Relaxed structures: GaAs0.0625Sb0.9375/In0.0625Al0.9375As on In0.49Ga0.51As(001)

Each layer is strained to the substrate's lattice, and an alloy is one quasirandom cell.

Bulk In0.0625Al0.9375As, strained in its (001) plane (In0.0625Al0.9375As), relaxed in r2SCAN+rVV10:
{"group": "P-4m2", "cell": {"a": 8.293, "c": 11.027}, "sites": [["Al", "1a", 0, 0, 0], ["Al", "1c", 0.5, 0.5, 0.5], ["Al", "1d", 0, 0, 0.5], ["Al", "2g", 0, 0.5, 0.0001], ["Al", "2g", 0, 0.5, 0.5004], ["Al", "8l", 0.2481, 0.2483, 0.7478], ["As", "4j", 0, 0.2487, 0.3772], ["As", "4j", 0, 0.25, 0.8748], ["As", "4k", 0.2383, 0.5, 0.1328], ["As", "4k", 0.2501, 0.5, 0.625], ["In", "1b", 0.5, 0.5, 0]]}

A superlattice of the two layers (22 Al, 26 As, 24 Ga, 2 In and 22 Sb atoms), relaxed in r2SCAN:
96
Lattice="8.2929 0 0 0 8.2929 0 0 0 35.3817" pbc="T T T"
Ga 0.081 0 0.838
Ga 0.006 4.146 0.757
Ga 4.14 4.146 0.808
Ga 4.064 0 0.853
As 2.069 0 2.321
Sb 6.223 0 2.346
Sb 6.232 4.146 2.347
Sb 2.06 4.146 2.352
Ga 2.069 1.97 3.816
Ga 2.069 6.323 3.816
Ga 6.224 2.072 3.912
Ga 6.224 6.221 3.912
Sb 4.124 2.055 5.444
Sb 4.124 6.238 5.444
Sb 0.023 2.054 5.45
Sb 0.023 6.239 5.45
Ga 0 0 7.042
Ga 4.146 0 7.041
Ga 0.018 4.146 7.016
Ga 4.129 4.146 7.015
Sb 2.071 0 8.612
Sb 6.222 0 8.609
Sb 2.073 4.146 8.614
Sb 6.221 4.146 8.607
Ga 2.07 2.071 10.185
Ga 6.225 2.058 10.201
Ga 2.07 6.222 10.185
Ga 6.225 6.235 10.201
Sb 4.134 2.042 11.765
Sb 0.014 2.053 11.784
Sb 0.014 6.24 11.784
Sb 4.134 6.251 11.765
Ga 4.149 4.146 13.277
Ga 8.291 4.146 13.327
Ga 0.092 0 13.418
Ga 4.059 0 13.409
As 2.08 0 14.895
Sb 6.217 0 14.909
Sb 2.099 4.146 14.861
Sb 6.195 4.146 14.874
Ga 2.099 1.993 16.364
Ga 2.099 6.3 16.364
Ga 6.193 2.085 16.465
Ga 6.193 6.208 16.464
Sb 0.027 2.145 17.943
Sb 0.027 6.148 17.942
Sb 4.119 2.051 18.038
Sb 4.119 6.242 18.038
In 8.291 0 19.647
Al 0.026 4.146 19.635
Al 4.121 4.146 19.632
Al 4.143 0 19.681
As 2.074 4.146 21.046
As 6.219 4.146 20.998
As 2.159 0 21.131
As 6.129 0 21.126
Al 2.085 2.087 22.444
Al 6.206 2.096 22.427
Al 2.085 6.206 22.444
Al 6.206 6.197 22.427
As 4.15 2.088 23.811
As 8.289 2.076 23.789
As 4.15 6.205 23.811
As 8.289 6.217 23.789
Al 4.149 0 25.167
Al 8.29 0 25.164
Al 4.147 4.146 25.168
Al 8.292 4.146 25.164
As 2.073 0 26.542
As 6.22 0 26.543
As 2.083 4.146 26.52
As 6.209 4.146 26.52
Al 2.088 2.089 27.899
Al 6.205 2.088 27.896
Al 2.088 6.204 27.899
Al 6.205 6.205 27.896
As 8.29 2.172 29.215
As 8.29 6.121 29.215
As 4.15 2.076 29.295
As 4.15 6.217 29.295
In -0.001 0 30.678
Al 4.148 0 30.67
Al 4.154 4.146 30.68
Al 8.285 4.146 30.681
As 2.075 4.146 32.044
As 2.177 0 32.13
As 6.118 0 32.137
As 6.218 4.146 32.084
Al 2.092 2.091 33.439
Al 2.092 6.202 33.439
Al 6.201 2.071 33.472
Al 6.201 6.222 33.472
As 0.018 2.055 34.792
As 4.128 2.076 34.836
As 0.018 6.238 34.792
As 4.128 6.217 34.836
